Relaxed structures from a DFT study of S on W's site at the top of the slip by 1/2[1-11] on (110) in W (Im-3m)

They can include metastable forms and reference structures, such as a clean host or a free molecule. Learned potentials proposed many of the starting structures, and made any amorphous part.

A guest at one site (SW119), relaxed in r2SCAN with the slip held:
120
Lattice="7.3183 -5.1748 0 1.8296 10.3497 0 0.4574 -1.2937 22.5901" pbc="T T T"
W 5.489 -3.881 1.032
W 1.83 -1.293 1.033
W 4.575 -1.294 1.033
W 7.318 -1.294 1.032
W 0.914 1.293 1.035
W 3.659 1.294 1.032
W 6.403 1.293 1.033
W 2.744 3.881 1.032
W 5.489 3.88 1.034
W 8.233 3.881 1.033
W 1.829 6.469 1.031
W 4.574 6.469 1.034
W 7.321 -5.173 3.282
W 3.659 -2.588 3.28
W 6.405 -2.588 3.278
W 2.743 0.001 3.278
W 5.487 0.002 3.28
W 8.235 -0.001 3.277
W 1.828 2.585 3.281
W 4.572 2.589 3.279
W 7.32 2.59 3.279
W 3.657 5.173 3.277
W 6.406 5.173 3.279
W 2.742 7.763 3.279
W 5.49 -3.889 5.518
W 1.827 -1.295 5.517
W 4.574 -1.293 5.519
W 7.32 -1.291 5.513
W 0.916 1.292 5.539
W 3.656 1.299 5.523
W 6.406 1.298 5.514
W 2.743 3.879 5.522
W 5.49 3.881 5.525
W 8.236 3.886 5.528
W 1.829 6.468 5.522
W 4.572 6.463 5.513
W 3.657 -2.598 7.74
W 6.371 -2.567 7.721
W 2.768 -0.029 7.742
W 5.489 0.011 7.745
W 7.319 2.589 7.748
W 3.657 5.175 7.746
W 7.352 -5.156 7.831
W 8.231 -0.004 7.754
W 1.812 2.581 7.8
W 4.565 2.588 7.758
W 6.414 5.172 7.762
W 2.742 7.763 7.753
S 0.812 1.49 9.85
W 5.523 -3.886 9.993
W 1.838 -1.375 9.978
W 4.584 -1.305 9.966
W 7.33 -1.307 9.977
W 3.633 1.278 9.99
W 6.394 1.291 9.99
W 8.231 3.801 10.007
W 2.803 3.924 10.004
W 5.506 3.867 9.994
W 1.824 6.445 10.004
W 4.58 6.477 9.983
W 2.265 1.257 12.342
W 6.88 -3.85 12.365
W 3.191 -1.284 12.396
W 5.952 -1.285 12.406
W 5.031 1.296 12.414
W 7.771 1.29 12.434
W 1.389 3.919 12.44
W 4.119 3.889 12.433
W 6.855 3.874 12.429
W 3.212 6.465 12.427
W 5.955 6.452 12.411
W 2.268 9.027 12.442
W 5.037 -2.589 14.638
W 7.775 -2.593 14.641
W 1.375 0.005 14.644
W 4.105 0.004 14.636
W 3.192 2.586 14.642
W 7.786 5.177 14.641
W 6.857 -0.001 14.664
W 5.943 2.586 14.665
W 8.69 2.586 14.666
W 2.29 5.175 14.667
W 5.034 5.176 14.664
W 4.121 7.763 14.662
W 6.861 -3.88 16.883
W 3.205 -1.294 16.887
W 5.943 -1.294 16.885
W 2.285 1.293 16.884
W 5.027 1.294 16.891
W 7.775 1.293 16.897
W 1.371 3.879 16.893
W 4.116 3.881 16.895
W 6.861 3.881 16.895
W 3.204 6.47 16.897
W 5.95 6.467 16.891
W 2.288 9.058 16.892
W 5.033 -2.588 19.134
W 7.773 -2.589 19.131
W 1.374 0.001 19.132
W 4.116 0 19.134
W 6.86 0 19.133
W 3.201 2.587 19.134
W 5.946 2.587 19.134
W 8.691 2.588 19.137
W 2.286 5.174 19.136
W 5.031 5.176 19.135
W 7.776 5.175 19.134
W 4.117 7.762 19.133
W 6.862 -3.881 21.381
W 3.201 -1.293 21.381
W 5.946 -1.294 21.38
W 2.286 1.294 21.38
W 5.031 1.294 21.38
W 7.775 1.294 21.379
W 1.371 3.881 21.38
W 4.117 3.88 21.38
W 6.861 3.881 21.381
W 3.203 6.469 21.381
W 5.946 6.469 21.38
W 2.288 9.056 21.381

A guest at one site (SW119), relaxed in r2SCAN with the slip held:
120
Lattice="7.3183 -5.1748 0 1.8296 10.3497 0 0.4574 -1.2937 22.5901" pbc="T T T"
W 5.487 -3.881 1.024
W 1.832 -1.295 1.024
W 4.574 -1.294 1.023
W 7.322 -1.296 1.029
W 0.913 1.292 1.029
W 3.656 1.298 1.027
W 6.403 1.294 1.026
W 2.745 3.881 1.026
W 5.493 3.878 1.029
W 8.234 3.884 1.029
W 1.825 6.47 1.028
W 4.574 6.468 1.024
W 7.317 -5.174 3.27
W 3.663 -2.59 3.278
W 6.397 -2.584 3.262
W 2.75 -0.003 3.256
W 5.49 0.003 3.262
W 8.231 0 3.272
W 1.825 2.582 3.284
W 4.574 2.589 3.273
W 7.323 2.593 3.284
W 3.657 5.173 3.263
W 6.4 5.179 3.265
W 2.75 7.756 3.258
W 5.502 -3.887 5.519
W 1.827 -1.291 5.477
W 4.571 -1.296 5.503
W 7.314 -1.297 5.508
W 0.924 1.302 5.495
W 3.652 1.29 5.509
W 6.388 1.278 5.501
W 2.755 3.899 5.499
W 5.492 3.887 5.509
W 8.231 3.87 5.495
W 1.83 6.475 5.509
W 4.572 6.47 5.51
W 3.642 -2.571 7.74
W 6.394 -2.573 7.745
W 2.704 0.012 7.735
W 5.471 -0.007 7.737
W 8.23 0.016 7.736
W 1.834 2.644 7.709
W 4.557 2.596 7.739
W 7.271 2.567 7.711
W 3.666 5.193 7.741
W 6.413 5.178 7.747
W 2.719 7.809 7.74
S 7.476 -5.341 8.201
W 5.43 -3.854 9.987
W 1.897 -1.306 10.045
W 4.581 -1.297 10
W 7.323 -1.309 9.975
W 0.909 1.325 9.963
W 3.648 1.313 9.957
W 6.398 1.29 9.977
W 8.234 3.837 10.006
W 2.749 3.883 9.995
W 5.503 3.866 9.978
W 1.82 6.477 9.959
W 4.565 6.474 9.982
W 6.883 -3.89 12.404
W 3.186 -1.294 12.439
W 5.946 -1.284 12.421
W 2.294 1.276 12.401
W 5.032 1.286 12.406
W 7.778 1.295 12.408
W 1.369 3.885 12.422
W 4.114 3.895 12.418
W 6.851 3.899 12.43
W 3.201 6.459 12.403
W 5.966 6.468 12.411
W 2.267 9.055 12.439
W 5.035 -2.589 14.662
W 7.778 -2.589 14.654
W 1.373 0 14.659
W 4.121 0.002 14.663
W 6.862 0.003 14.66
W 3.204 2.584 14.654
W 5.943 2.588 14.658
W 8.691 2.586 14.659
W 2.284 5.175 14.659
W 5.025 5.177 14.662
W 7.772 5.179 14.662
W 4.119 7.758 14.663
W 6.862 -3.881 16.894
W 3.201 -1.295 16.894
W 5.948 -1.294 16.894
W 2.288 1.294 16.893
W 5.031 1.295 16.895
W 7.775 1.294 16.895
W 1.372 3.879 16.892
W 4.117 3.882 16.893
W 6.86 3.881 16.892
W 3.2 6.468 16.896
W 5.947 6.469 16.896
W 2.287 9.056 16.893
W 5.031 -2.587 19.134
W 7.775 -2.587 19.134
W 1.372 0 19.134
W 4.118 0 19.134
W 6.862 0 19.133
W 3.201 2.587 19.133
W 5.945 2.588 19.135
W 8.689 2.588 19.134
W 2.288 5.174 19.134
W 5.031 5.174 19.133
W 7.776 5.174 19.133
W 4.116 7.763 19.134
W 6.861 -3.881 21.377
W 3.201 -1.293 21.377
W 5.946 -1.294 21.381
W 2.287 1.295 21.375
W 5.032 1.293 21.376
W 7.775 1.293 21.376
W 1.372 3.881 21.377
W 4.117 3.881 21.381
W 6.862 3.881 21.377
W 3.201 6.469 21.377
W 5.946 6.468 21.375
W 2.287 9.056 21.38

A guest at one site (SW119), relaxed in r2SCAN with the slip held:
120
Lattice="7.3183 -5.1748 0 1.8296 10.3497 0 0.4574 -1.2937 22.5901" pbc="T T T"
W 5.482 -3.879 1.016
W 1.835 -1.296 1.024
W 4.57 -1.291 1.034
W 7.314 -1.289 1.016
W 0.917 1.292 1.032
W 3.663 1.29 1.025
W 6.408 1.297 1.022
W 2.739 3.873 1.045
W 5.489 3.879 1.032
W 8.238 3.89 1.046
W 1.831 6.469 1.033
W 4.572 6.463 1.023
W 6.403 -2.586 3.228
W 7.309 -5.179 3.261
W 3.66 -2.588 3.265
W 2.737 0.005 3.278
W 5.492 -0.001 3.265
W 8.233 -0.008 3.274
W 1.83 2.596 3.264
W 4.573 2.581 3.273
W 7.309 2.573 3.266
W 3.672 5.187 3.266
W 6.41 5.179 3.274
W 2.75 7.766 3.272
W 5.524 -3.888 5.507
W 1.846 -1.311 5.514
W 4.595 -1.308 5.501
W 7.336 -1.325 5.51
W 3.684 1.283 5.512
W 6.406 1.278 5.506
W 8.242 3.828 5.491
W 2.798 3.89 5.49
W 5.511 3.878 5.507
W 1.84 6.447 5.505
W 4.589 6.473 5.508
S 0.688 1.454 5.84
W 7.322 -5.169 7.732
W 3.655 -2.591 7.749
W 2.768 -0.023 7.74
W 8.233 -0.003 7.733
W 1.824 2.583 7.731
W 4.572 2.584 7.733
W 7.315 2.583 7.742
W 3.66 5.18 7.743
W 6.406 5.178 7.732
W 2.746 7.766 7.734
W 6.378 -2.566 7.783
W 5.496 0.001 7.75
W 5.483 -3.882 9.996
W 1.827 -1.29 9.985
W 4.573 -1.286 9.978
W 7.323 -1.296 9.998
W 0.921 1.282 9.978
W 3.661 1.298 9.985
W 6.407 1.3 9.983
W 2.745 3.876 9.97
W 5.485 3.883 9.971
W 8.231 3.884 9.97
W 1.831 6.467 9.979
W 4.571 6.464 9.984
W 6.863 -3.875 12.421
W 3.204 -1.299 12.421
W 5.941 -1.297 12.424
W 2.284 1.298 12.416
W 5.03 1.296 12.416
W 7.775 1.295 12.42
W 1.371 3.889 12.415
W 4.117 3.88 12.409
W 6.866 3.877 12.409
W 3.201 6.47 12.418
W 5.945 6.46 12.423
W 2.291 9.056 12.413
W 5.031 -2.587 14.664
W 7.775 -2.588 14.661
W 1.373 0.001 14.659
W 4.115 0 14.661
W 6.861 -0.001 14.661
W 3.202 2.588 14.66
W 5.946 2.587 14.659
W 8.689 2.588 14.66
W 2.289 5.174 14.66
W 5.032 5.174 14.66
W 7.776 5.174 14.66
W 4.116 7.763 14.66
W 6.862 -3.882 16.894
W 3.201 -1.293 16.896
W 5.946 -1.294 16.895
W 2.286 1.294 16.895
W 5.033 1.293 16.895
W 7.776 1.294 16.894
W 1.371 3.882 16.896
W 4.117 3.88 16.894
W 6.859 3.882 16.896
W 3.203 6.468 16.896
W 5.946 6.468 16.895
W 2.288 9.056 16.895
W 5.032 -2.587 19.134
W 7.776 -2.586 19.135
W 1.372 0 19.137
W 4.116 0.001 19.136
W 6.861 0.001 19.139
W 3.203 2.587 19.134
W 5.946 2.587 19.135
W 8.691 2.587 19.134
W 2.287 5.175 19.134
W 5.031 5.175 19.14
W 7.776 5.174 19.135
W 4.116 7.762 19.136
W 6.86 -3.88 21.378
W 3.203 -1.294 21.377
W 5.945 -1.293 21.378
W 2.287 1.292 21.382
W 5.027 1.297 21.382
W 7.776 1.293 21.378
W 1.378 3.879 21.38
W 4.116 3.882 21.379
W 6.865 3.877 21.379
W 3.197 6.471 21.383
W 5.946 6.469 21.377
W 2.288 9.057 21.383

A guest at one site (SW119), relaxed in r2SCAN with the slip held:
120
Lattice="7.3183 -5.1748 0 1.8296 10.3497 0 0.4574 -1.2937 22.5901" pbc="T T T"
W 5.496 -3.886 1.037
W 1.831 -1.295 0.987
W 4.573 -1.292 1.022
W 7.313 -1.297 1.029
W 0.923 1.297 1.022
W 3.651 1.29 1.031
W 6.391 1.281 1.023
W 2.753 3.896 1.021
W 5.49 3.887 1.029
W 8.234 3.873 1.024
W 1.83 6.476 1.03
W 4.572 6.469 1.022
W 1.821 2.641 3.25
W 7.265 2.576 3.249
W 3.639 -2.572 3.263
W 6.386 -2.568 3.274
W 2.711 0.008 3.266
W 5.472 -0.004 3.267
W 8.224 0.02 3.267
W 4.552 2.591 3.266
W 3.658 5.191 3.268
W 6.38 5.187 3.272
W 2.727 7.791 3.267
S 0.222 -0.163 3.61
W 5.46 -3.859 5.511
W 1.857 -1.314 5.547
W 4.578 -1.288 5.516
W 7.317 -1.3 5.5
W 0.913 1.289 5.498
W 3.656 1.294 5.498
W 6.401 1.289 5.507
W 2.75 3.884 5.507
W 5.494 3.884 5.499
W 8.237 3.885 5.498
W 1.828 6.471 5.498
W 4.567 6.465 5.516
W 7.314 -5.172 7.736
W 3.662 -2.59 7.741
W 6.407 -2.585 7.745
W 2.748 0.003 7.749
W 5.49 0.005 7.741
W 8.232 0 7.734
W 1.83 2.587 7.733
W 4.575 2.587 7.735
W 7.319 2.587 7.734
W 3.656 5.172 7.741
W 6.402 5.173 7.743
W 2.741 7.758 7.751
W 5.49 -3.883 9.986
W 1.828 -1.29 9.979
W 4.575 -1.295 9.983
W 7.319 -1.294 9.976
W 0.914 1.294 9.983
W 3.657 1.298 9.982
W 6.403 1.294 9.985
W 2.744 3.879 9.982
W 5.491 3.878 9.977
W 8.234 3.881 9.98
W 1.829 6.467 9.98
W 4.573 6.469 9.985
W 6.861 -3.88 12.421
W 3.2 -1.297 12.418
W 5.947 -1.29 12.414
W 2.287 1.292 12.421
W 5.033 1.293 12.421
W 7.776 1.295 12.422
W 1.372 3.88 12.417
W 4.116 3.882 12.415
W 6.86 3.882 12.415
W 3.201 6.467 12.419
W 5.946 6.469 12.422
W 2.287 9.057 12.415
W 5.031 -2.587 14.661
W 7.774 -2.586 14.662
W 1.372 -0.001 14.661
W 4.118 -0.001 14.662
W 6.862 -0.001 14.661
W 3.201 2.587 14.659
W 5.944 2.588 14.663
W 8.69 2.588 14.66
W 2.288 5.175 14.662
W 5.032 5.174 14.661
W 7.777 5.174 14.661
W 4.117 7.763 14.661
W 6.861 -3.881 16.896
W 3.201 -1.293 16.897
W 5.946 -1.294 16.9
W 2.287 1.295 16.894
W 5.032 1.294 16.895
W 7.775 1.294 16.895
W 1.373 3.88 16.895
W 4.116 3.881 16.9
W 6.862 3.88 16.896
W 3.2 6.468 16.895
W 5.946 6.468 16.896
W 2.287 9.056 16.898
W 5.032 -2.588 19.134
W 7.779 -2.589 19.139
W 1.369 -0.002 19.139
W 4.113 0.004 19.137
W 6.861 0.001 19.136
W 3.201 2.586 19.136
W 5.95 2.585 19.139
W 8.692 2.589 19.139
W 2.282 5.177 19.137
W 5.032 5.174 19.134
W 7.775 5.175 19.134
W 4.119 7.761 19.134
W 6.856 -3.879 21.376
W 3.209 -1.296 21.367
W 5.948 -1.289 21.374
W 2.281 1.287 21.395
W 5.031 1.295 21.384
W 7.781 1.301 21.395
W 1.37 3.881 21.384
W 4.113 3.878 21.374
W 6.857 3.885 21.376
W 3.206 6.463 21.367
W 5.95 6.466 21.386
W 2.285 9.057 21.383

A guest at one site (SW119), relaxed in r2SCAN with the slip held:
120
Lattice="7.3183 -5.1748 0 1.8296 10.3497 0 0.4574 -1.2937 22.5901" pbc="T T T"
S 0.687 1.455 0.695
W 5.523 -3.889 1.032
W 1.847 -1.312 1.025
W 4.595 -1.31 1.038
W 7.335 -1.322 1.032
W 3.684 1.283 1.024
W 6.405 1.277 1.032
W 8.243 3.827 1.049
W 2.799 3.891 1.048
W 5.511 3.879 1.032
W 1.839 6.448 1.031
W 4.59 6.473 1.032
W 7.309 -5.178 3.276
W 3.66 -2.589 3.277
W 6.401 -2.587 3.314
W 2.737 0.004 3.263
W 5.492 0 3.277
W 8.233 -0.008 3.268
W 1.83 2.595 3.274
W 4.573 2.582 3.27
W 7.31 2.573 3.277
W 3.67 5.188 3.276
W 6.411 5.179 3.268
W 2.75 7.767 3.27
W 5.481 -3.879 5.522
W 1.834 -1.295 5.514
W 4.57 -1.291 5.505
W 7.316 -1.288 5.522
W 0.916 1.293 5.506
W 3.664 1.289 5.513
W 6.407 1.297 5.516
W 2.739 3.873 5.493
W 5.488 3.88 5.505
W 8.239 3.888 5.493
W 1.831 6.469 5.506
W 4.573 6.463 5.516
W 7.32 -5.173 7.742
W 3.657 -2.586 7.748
W 6.401 -2.586 7.748
W 2.746 -0.002 7.747
W 5.489 0 7.747
W 8.238 -0.003 7.743
W 1.829 2.587 7.741
W 4.57 2.591 7.74
W 7.319 2.589 7.745
W 3.659 5.174 7.746
W 6.407 5.169 7.744
W 2.74 7.765 7.741
W 5.489 -3.882 9.986
W 1.827 -1.292 9.989
W 4.574 -1.293 9.992
W 7.321 -1.292 9.99
W 0.915 1.294 9.983
W 3.659 1.294 9.985
W 6.403 1.296 9.978
W 2.746 3.878 9.992
W 5.49 3.882 9.991
W 8.232 3.879 9.991
W 1.829 6.467 9.986
W 4.573 6.468 9.978
W 6.862 -3.879 12.422
W 3.202 -1.297 12.427
W 5.947 -1.295 12.427
W 2.286 1.293 12.422
W 5.033 1.295 12.421
W 7.776 1.292 12.42
W 1.372 3.88 12.429
W 4.117 3.883 12.425
W 6.862 3.882 12.429
W 3.201 6.472 12.422
W 5.945 6.467 12.419
W 2.287 9.057 12.426
W 5.032 -2.588 14.669
W 7.777 -2.587 14.667
W 1.372 0 14.668
W 4.116 0.001 14.665
W 6.86 0.001 14.668
W 3.202 2.588 14.667
W 5.946 2.586 14.664
W 8.69 2.586 14.668
W 2.287 5.176 14.663
W 5.031 5.175 14.669
W 7.775 5.175 14.666
W 4.117 7.762 14.666
W 6.861 -3.882 16.901
W 3.202 -1.294 16.9
W 5.945 -1.293 16.902
W 2.288 1.293 16.902
W 5.03 1.296 16.904
W 7.776 1.294 16.9
W 1.374 3.88 16.902
W 4.116 3.881 16.9
W 6.862 3.88 16.902
W 3.2 6.47 16.905
W 5.946 6.469 16.902
W 2.288 9.056 16.902
W 5.03 -2.586 19.142
W 7.777 -2.583 19.133
W 1.375 -0.002 19.145
W 4.117 0.003 19.139
W 6.865 0.004 19.14
W 3.201 2.587 19.146
W 5.946 2.586 19.146
W 8.691 2.588 19.147
W 2.288 5.175 19.146
W 5.029 5.17 19.14
W 7.773 5.172 19.134
W 4.114 7.76 19.138
W 6.831 -3.86 21.345
W 3.231 -1.315 21.382
W 5.952 -1.29 21.375
W 2.282 1.291 21.392
W 5.027 1.291 21.39
W 7.77 1.291 21.382
W 1.374 3.878 21.392
W 4.119 3.886 21.382
W 6.864 3.882 21.392
W 3.203 6.473 21.39
W 5.943 6.464 21.375
W 2.289 9.059 21.392

A guest at one site (SW119), relaxed in r2SCAN with the slip held:
120
Lattice="7.3183 -5.1748 0 1.8296 10.3497 0 0.4574 -1.2937 22.5901" pbc="T T T"
W 5.49 -3.883 1.028
W 1.829 -1.294 1.028
W 4.575 -1.294 1.026
W 7.317 -1.295 1.027
W 0.915 1.294 1.029
W 3.66 1.294 1.027
W 6.404 1.294 1.031
W 2.744 3.882 1.027
W 5.488 3.881 1.029
W 8.233 3.881 1.027
W 1.83 6.467 1.028
W 4.575 6.469 1.033
W 7.321 -5.172 3.275
W 3.659 -2.589 3.268
W 6.402 -2.588 3.269
W 2.746 0 3.268
W 5.489 0 3.269
W 8.236 -0.002 3.27
W 1.827 2.587 3.272
W 4.57 2.591 3.271
W 7.32 2.589 3.268
W 3.658 5.172 3.272
W 6.406 5.171 3.272
W 2.742 7.763 3.271
W 5.486 -3.879 5.508
W 1.838 -1.299 5.502
W 4.573 -1.295 5.513
W 7.314 -1.291 5.506
W 0.917 1.296 5.516
W 3.66 1.296 5.503
W 6.403 1.297 5.496
W 2.736 3.874 5.523
W 5.489 3.881 5.515
W 8.238 3.888 5.52
W 1.828 6.467 5.507
W 4.575 6.463 5.503
W 7.328 -5.176 7.737
W 3.671 -2.599 7.734
W 6.42 -2.582 7.745
W 2.739 0.015 7.724
W 5.48 0.008 7.727
W 8.228 0 7.74
W 4.564 2.59 7.744
W 7.307 2.574 7.732
W 3.66 5.18 7.743
W 6.413 5.182 7.746
W 2.752 7.752 7.731
W 1.812 2.58 7.773
W 1.887 -1.279 9.917
W 8.203 3.82 9.931
W 5.566 -3.792 10.005
W 4.608 -1.226 9.955
W 7.35 -1.151 9.974
W 6.421 1.348 9.984
W 3.672 1.375 10.008
W 2.757 3.938 9.977
W 5.515 3.955 9.976
W 1.877 6.514 10
W 4.627 6.535 9.987
S 0.574 0.661 10.515
W 3.206 -1.307 12.396
W 5.957 -1.307 12.406
W 2.283 1.28 12.371
W 5.037 1.294 12.434
W 7.773 1.29 12.428
W 1.392 3.912 12.435
W 4.119 3.868 12.413
W 6.853 3.864 12.415
W 3.211 6.481 12.426
W 5.951 6.461 12.429
W 2.274 9.04 12.423
W 6.832 -3.827 12.534
W 4.108 0 14.645
W 3.198 2.586 14.649
W 5.02 -2.579 14.672
W 7.781 -2.578 14.683
W 1.38 0.002 14.655
W 6.863 -0.001 14.67
W 5.945 2.585 14.664
W 8.691 2.586 14.661
W 2.292 5.173 14.666
W 5.034 5.17 14.665
W 7.779 5.167 14.668
W 4.116 7.765 14.66
W 6.861 -3.881 16.897
W 3.2 -1.292 16.896
W 5.941 -1.291 16.898
W 2.289 1.294 16.894
W 5.03 1.295 16.894
W 7.775 1.293 16.899
W 1.377 3.884 16.905
W 4.117 3.881 16.898
W 6.861 3.877 16.903
W 3.203 6.469 16.897
W 5.946 6.466 16.897
W 2.288 9.056 16.896
W 5.032 -2.588 19.138
W 7.774 -2.587 19.138
W 1.372 0.002 19.135
W 4.116 -0.001 19.138
W 6.86 0.002 19.137
W 3.203 2.588 19.137
W 5.945 2.586 19.135
W 8.693 2.587 19.138
W 2.287 5.175 19.137
W 5.031 5.176 19.137
W 7.776 5.174 19.138
W 4.117 7.761 19.136
W 6.861 -3.881 21.379
W 3.2 -1.292 21.378
W 5.945 -1.293 21.38
W 2.286 1.294 21.38
W 5.032 1.294 21.379
W 7.776 1.294 21.379
W 1.371 3.882 21.38
W 4.117 3.879 21.378
W 6.861 3.881 21.379
W 3.204 6.469 21.381
W 5.946 6.469 21.38
W 2.288 9.056 21.38

A guest at one site (SW119), relaxed in r2SCAN with the slip held:
120
Lattice="7.3183 -5.1748 0 1.8296 10.3497 0 0.4574 -1.2937 22.5901" pbc="T T T"
W 5.489 -3.882 1.025
W 1.83 -1.294 1.027
W 4.574 -1.294 1.027
W 7.321 -1.296 1.03
W 0.913 1.293 1.029
W 3.657 1.296 1.028
W 6.404 1.294 1.026
W 2.744 3.88 1.027
W 5.491 3.879 1.03
W 8.234 3.882 1.029
W 1.827 6.47 1.027
W 4.575 6.468 1.028
W 7.315 -5.171 3.277
W 3.662 -2.589 3.274
W 6.405 -2.585 3.268
W 2.747 0.002 3.262
W 5.49 0.004 3.268
W 8.232 0 3.273
W 1.828 2.585 3.28
W 4.573 2.588 3.275
W 7.32 2.588 3.275
W 3.656 5.172 3.267
W 6.404 5.173 3.268
W 2.743 7.758 3.262
W 5.462 -3.86 5.515
W 1.858 -1.312 5.472
W 4.575 -1.286 5.502
W 7.318 -1.298 5.512
W 0.911 1.284 5.53
W 3.656 1.293 5.518
W 6.401 1.288 5.504
W 2.749 3.885 5.503
W 5.493 3.886 5.512
W 8.238 3.885 5.52
W 1.828 6.47 5.514
W 4.568 6.465 5.504
S 0.238 -0.217 7.477
W 6.382 -2.547 7.732
W 2.709 0.009 7.747
W 5.478 0.001 7.744
W 8.227 0.024 7.745
W 4.549 2.599 7.742
W 7.257 2.581 7.749
W 1.82 2.654 7.748
W 3.659 5.185 7.744
W 6.379 5.188 7.737
W 2.726 7.787 7.74
W 3.634 -2.564 7.751
W 5.475 -3.877 9.951
W 4.575 -1.295 10.001
W 7.315 -1.321 9.991
W 0.889 1.278 9.956
W 3.645 1.297 9.963
W 6.397 1.285 9.984
W 2.746 3.886 9.999
W 5.5 3.878 9.986
W 8.264 3.899 9.971
W 1.824 6.489 9.964
W 4.571 6.464 9.978
W 1.857 -1.282 10.05
W 6.872 -3.871 12.392
W 3.189 -1.302 12.433
W 5.943 -1.281 12.429
W 2.282 1.28 12.388
W 5.028 1.293 12.408
W 7.776 1.287 12.411
W 1.372 3.887 12.425
W 4.121 3.888 12.421
W 6.871 3.889 12.406
W 3.2 6.461 12.406
W 5.962 6.468 12.396
W 2.27 9.053 12.433
W 5.035 -2.59 14.657
W 7.777 -2.59 14.656
W 1.37 0.001 14.652
W 4.116 0.004 14.66
W 6.861 0.003 14.661
W 3.201 2.584 14.652
W 5.947 2.587 14.655
W 8.691 2.587 14.658
W 2.286 5.175 14.659
W 5.03 5.175 14.654
W 7.771 5.179 14.654
W 4.119 7.758 14.66
W 6.861 -3.881 16.89
W 3.202 -1.294 16.892
W 5.947 -1.293 16.893
W 2.287 1.294 16.893
W 5.03 1.295 16.893
W 7.776 1.294 16.895
W 1.372 3.88 16.892
W 4.117 3.88 16.891
W 6.86 3.881 16.89
W 3.202 6.468 16.893
W 5.946 6.469 16.894
W 2.287 9.056 16.891
W 5.031 -2.587 19.133
W 7.775 -2.587 19.133
W 1.372 0 19.132
W 4.117 0 19.134
W 6.861 0 19.131
W 3.202 2.587 19.131
W 5.945 2.588 19.134
W 8.69 2.588 19.133
W 2.288 5.174 19.133
W 5.032 5.174 19.132
W 7.776 5.175 19.133
W 4.115 7.762 19.134
W 6.861 -3.882 21.377
W 3.201 -1.293 21.377
W 5.946 -1.294 21.379
W 2.287 1.294 21.377
W 5.032 1.294 21.375
W 7.776 1.294 21.377
W 1.372 3.88 21.375
W 4.116 3.881 21.379
W 6.862 3.882 21.377
W 3.201 6.469 21.377
W 5.946 6.469 21.377
W 2.287 9.057 21.379

A guest at one site (SW119), relaxed in r2SCAN with the slip held:
120
Lattice="7.3183 -5.1748 0 1.8296 10.3497 0 0.4574 -1.2937 22.5901" pbc="T T T"
W 5.486 -3.884 1.018
W 1.827 -1.295 1.023
W 4.572 -1.292 1.027
W 7.319 -1.291 1.019
W 0.919 1.291 1.031
W 3.66 1.297 1.024
W 6.408 1.296 1.024
W 2.744 3.88 1.033
W 5.489 3.88 1.03
W 8.233 3.883 1.034
W 1.83 6.468 1.031
W 4.572 6.464 1.025
W 6.375 -2.567 3.229
W 7.319 -5.17 3.277
W 3.657 -2.593 3.259
W 2.774 -0.021 3.265
W 5.494 0.004 3.26
W 8.236 -0.004 3.276
W 1.825 2.582 3.279
W 4.571 2.584 3.275
W 7.313 2.584 3.266
W 3.661 5.18 3.267
W 6.406 5.176 3.277
W 2.745 7.768 3.274
S 0.679 1.462 5.189
W 5.521 -3.888 5.507
W 1.848 -1.314 5.501
W 4.595 -1.31 5.512
W 7.334 -1.324 5.509
W 3.686 1.281 5.5
W 6.408 1.276 5.505
W 8.243 3.826 5.523
W 2.801 3.89 5.522
W 5.512 3.877 5.508
W 1.84 6.447 5.506
W 4.588 6.473 5.507
W 7.312 -5.169 7.745
W 3.66 -2.59 7.744
W 2.733 0.007 7.727
W 5.49 0 7.745
W 8.233 -0.009 7.734
W 1.827 2.59 7.738
W 4.576 2.578 7.734
W 7.312 2.572 7.743
W 3.67 5.187 7.744
W 6.409 5.183 7.733
W 2.752 7.765 7.735
W 6.402 -2.589 7.784
W 2.737 3.868 9.944
W 8.241 3.889 9.94
W 5.479 -3.882 10.007
W 1.837 -1.288 9.978
W 4.57 -1.285 9.961
W 7.313 -1.293 9.99
W 0.916 1.29 9.984
W 3.663 1.294 9.992
W 6.411 1.298 9.992
W 5.487 3.88 9.963
W 1.834 6.466 9.983
W 4.572 6.464 9.993
W 6.863 -3.877 12.427
W 3.206 -1.296 12.412
W 5.941 -1.3 12.414
W 2.287 1.293 12.421
W 5.031 1.297 12.424
W 7.775 1.295 12.424
W 1.375 3.886 12.407
W 4.114 3.879 12.395
W 6.866 3.883 12.395
W 3.201 6.473 12.423
W 5.943 6.461 12.432
W 2.288 9.056 12.402
W 5.031 -2.586 14.662
W 7.774 -2.587 14.658
W 1.374 -0.001 14.657
W 4.117 -0.001 14.658
W 6.863 -0.002 14.66
W 3.201 2.59 14.656
W 5.944 2.589 14.654
W 8.688 2.59 14.657
W 2.289 5.173 14.657
W 5.032 5.172 14.657
W 7.777 5.172 14.657
W 4.115 7.765 14.658
W 6.862 -3.882 16.893
W 3.201 -1.294 16.895
W 5.946 -1.294 16.893
W 2.286 1.294 16.892
W 5.032 1.294 16.892
W 7.776 1.294 16.89
W 1.372 3.882 16.894
W 4.117 3.881 16.891
W 6.86 3.881 16.893
W 3.201 6.468 16.893
W 5.945 6.467 16.892
W 2.287 9.056 16.892
W 5.031 -2.587 19.134
W 7.776 -2.587 19.133
W 1.372 -0.001 19.135
W 4.115 0 19.133
W 6.861 0.001 19.134
W 3.203 2.587 19.132
W 5.946 2.587 19.131
W 8.69 2.587 19.133
W 2.287 5.175 19.13
W 5.031 5.175 19.135
W 7.776 5.174 19.132
W 4.116 7.761 19.133
W 6.861 -3.882 21.377
W 3.202 -1.293 21.375
W 5.945 -1.294 21.378
W 2.287 1.294 21.378
W 5.03 1.296 21.379
W 7.776 1.294 21.375
W 1.375 3.88 21.377
W 4.116 3.882 21.376
W 6.862 3.879 21.377
W 3.2 6.47 21.38
W 5.946 6.469 21.378
W 2.288 9.056 21.378
